Relaxed structures from a DFT study of CH3CCH3 adsorbed on Si-terminated C49-TiSi2(021) (axes a < c < b)

They can include metastable forms and reference structures, such as a clean host or a free molecule. Learned potentials proposed many of the starting structures, and made any amorphous part.

A slab (C3H6Si60Ti30), relaxed in rev-vdW-DF2 with the first 50 atoms held:
99
Lattice="11.7086 0 0 -1.6479 11.592 0 0 0 25" pbc="T T F"
Si 1.822 2.099 6
Si 10.859 4.418 6
Si 8.188 6.736 6
Si 5.517 9.055 6
Si 2.845 11.373 6
Si 8.806 2.053 6.371
Si 6.135 4.371 6.371
Si 3.464 6.689 6.371
Si 0.793 9.008 6.371
Si 9.83 11.326 6.371
Ti 7.108 0.096 7.026
Ti 4.437 2.414 7.026
Ti 1.766 4.732 7.026
Ti -0.906 7.051 7.026
Ti 8.132 9.369 7.026
Ti 11.299 2.226 7.299
Ti 8.627 4.544 7.299
Ti 5.956 6.863 7.299
Ti 3.285 9.181 7.299
Ti 0.614 11.499 7.299
Si 9.6 0.269 7.954
Si 6.929 2.587 7.954
Si 4.258 4.906 7.954
Si 1.586 7.224 7.954
Si -1.085 9.543 7.954
Si 4.876 0.222 8.325
Si 2.205 2.541 8.325
Si -0.466 4.859 8.325
Si 8.571 7.177 8.325
Si 5.9 9.496 8.325
Si 0.732 0.844 9.162
Si 9.77 3.162 9.162
Si 7.098 5.481 9.162
Si 4.427 7.799 9.162
Si 1.756 10.117 9.162
Si 7.717 0.797 9.533
Si 5.045 3.115 9.533
Si 2.374 5.434 9.533
Si -0.297 7.752 9.533
Si 8.74 10.07 9.533
Ti 3.347 1.158 10.188
Ti 0.676 3.477 10.188
Ti 9.713 5.795 10.188
Ti 7.042 8.114 10.188
Ti 4.371 10.432 10.188
Ti 10.209 0.97 10.46
Ti 7.538 3.289 10.46
Ti 4.866 5.607 10.46
Ti 2.195 7.926 10.46
Ti -0.476 10.244 10.46
Si 3.174 3.655 11.134
Si 0.496 5.979 11.13
Si 9.544 8.288 11.13
Si 6.867 10.612 11.134
Si 5.85 1.344 11.158
Si 1.143 1.321 11.506
Si 10.177 3.639 11.509
Si 7.513 5.951 11.509
Si 4.842 8.273 11.506
Si 2.145 10.566 11.491
Si 8.699 1.949 12.335
Si 6.048 4.25 12.335
Si 3.369 6.577 12.32
Si 0.693 8.893 12.334
Si 9.732 11.217 12.32
Si 3.924 1.826 12.834
Si 1.243 4.166 12.775
Si 10.29 6.46 12.815
Si 7.644 8.772 12.775
Si 4.95 11.097 12.834
Ti 11.254 2.174 13.312
Ti 8.58 4.49 13.335
Ti 5.911 6.811 13.312
Ti 3.245 9.109 13.325
Ti 0.548 11.45 13.325
Ti 3.778 4.373 13.602
Ti 1.116 6.69 13.611
Ti 10.161 9.002 13.611
Ti 7.493 11.311 13.602
Ti 6.451 2.037 13.782
Si 2.045 2.473 14.313
Si 5.855 9.328 14.313
Si 4.697 0.016 14.368
Si -0.539 4.759 14.367
Si 8.482 7.091 14.367
Si 8.927 2.157 14.642
Si 6.222 4.505 14.642
Si 3.546 6.783 14.636
Si 9.911 11.421 14.636
Si 0.889 9.119 14.653
C 5.579 1.032 15.674
H 3.951 2.494 16.047
H 5.606 11.216 16.047
C 6.566 0.294 16.579
C 4.71 1.905 16.578
H 7.183 1.026 17.13
H 5.348 2.618 17.13
H 4.184 1.287 17.332
H 4.378 11.281 17.334

A slab (C3H6Si60Ti30), relaxed in rev-vdW-DF2 with the first 50 atoms held:
99
Lattice="11.7086 0 0 -1.6479 11.592 0 0 0 25" pbc="T T F"
Si 1.822 2.099 6
Si 10.859 4.418 6
Si 8.188 6.736 6
Si 5.517 9.055 6
Si 2.845 11.373 6
Si 8.806 2.053 6.371
Si 6.135 4.371 6.371
Si 3.464 6.689 6.371
Si 0.793 9.008 6.371
Si 9.83 11.326 6.371
Ti 7.108 0.096 7.026
Ti 4.437 2.414 7.026
Ti 1.766 4.732 7.026
Ti -0.906 7.051 7.026
Ti 8.132 9.369 7.026
Ti 11.299 2.226 7.299
Ti 8.627 4.544 7.299
Ti 5.956 6.863 7.299
Ti 3.285 9.181 7.299
Ti 0.614 11.499 7.299
Si 9.6 0.269 7.954
Si 6.929 2.587 7.954
Si 4.258 4.906 7.954
Si 1.586 7.224 7.954
Si -1.085 9.543 7.954
Si 4.876 0.222 8.325
Si 2.205 2.541 8.325
Si -0.466 4.859 8.325
Si 8.571 7.177 8.325
Si 5.9 9.496 8.325
Si 0.732 0.844 9.162
Si 9.77 3.162 9.162
Si 7.098 5.481 9.162
Si 4.427 7.799 9.162
Si 1.756 10.117 9.162
Si 7.717 0.797 9.533
Si 5.045 3.115 9.533
Si 2.374 5.434 9.533
Si -0.297 7.752 9.533
Si 8.74 10.07 9.533
Ti 3.347 1.158 10.188
Ti 0.676 3.477 10.188
Ti 9.713 5.795 10.188
Ti 7.042 8.114 10.188
Ti 4.371 10.432 10.188
Ti 10.209 0.97 10.46
Ti 7.538 3.289 10.46
Ti 4.866 5.607 10.46
Ti 2.195 7.926 10.46
Ti -0.476 10.244 10.46
Si 5.841 1.34 11.139
Si 9.541 8.29 11.139
Si 6.869 10.613 11.135
Si 3.174 3.658 11.153
Si 0.503 5.975 11.153
Si 1.144 1.315 11.5
Si 10.178 3.636 11.5
Si 7.505 5.947 11.494
Si 4.836 8.27 11.521
Si 2.16 10.585 11.494
Si 8.696 1.943 12.314
Si 5.998 4.274 12.339
Si 0.716 8.859 12.34
Si 9.738 11.202 12.315
Si 3.372 6.583 12.364
Si 3.921 1.847 12.826
Si 1.232 4.117 12.777
Si 10.314 6.46 12.826
Si 7.634 8.792 12.822
Si 4.958 11.114 12.822
Ti 11.228 2.143 13.295
Ti 8.581 4.496 13.295
Ti 5.963 6.806 13.332
Ti 3.228 9.18 13.331
Ti 0.572 11.447 13.296
Ti 6.453 2.081 13.623
Ti 10.19 8.999 13.623
Ti 7.498 11.337 13.61
Ti 3.68 4.415 13.72
Ti 1.181 6.584 13.718
Si 2.021 2.352 14.278
Si -0.628 4.649 14.278
Si 4.795 0.144 14.356
Si 8.504 7.085 14.355
Si 5.848 9.436 14.397
Si 8.877 2.158 14.628
Si 6.249 4.519 14.639
Si 0.923 9.141 14.639
Si 9.925 11.409 14.629
Si 3.793 7.07 14.713
C 2.68 5.785 15.508
H 3.963 3.906 15.71
H 0.638 6.789 15.707
C 3.349 4.658 16.284
C 1.468 6.288 16.282
H 2.604 4.049 16.818
H 0.971 5.464 16.814
H 4.09 5.051 17.007
H 1.751 7.076 17.005
